Relaxed crystal structures

NiF3 (C2/c), relaxed in r2SCAN+U:
{"group": "C2/c", "cell": {"a": 8.363, "b": 4.722, "c": 5.229, "beta": 124.3}, "sites": [["Ni", "4c", 0.25, 0.25, 0], ["F", "4e", 0, 0.6049, 0.25], ["F", "8f", 0.1803, 0.0564, 0.2564]]}

NiFeF6 (P-1), relaxed in r2SCAN+U:
{"group": "P-1", "cell": {"a": 5.004, "b": 4.897, "c": 5.318, "alpha": 118.74, "beta": 119.52, "gamma": 59.44}, "sites": [["Fe", "1a", 0, 0, 0], ["Ni", "1h", 0.5, 0.5, 0.5], ["F", "2i", 0.3856, 0.1309, 0.2568], ["F", "2i", 0.1358, 0.7405, 0.2573], ["F", "2i", 0.7552, 0.3687, 0.2443]]}
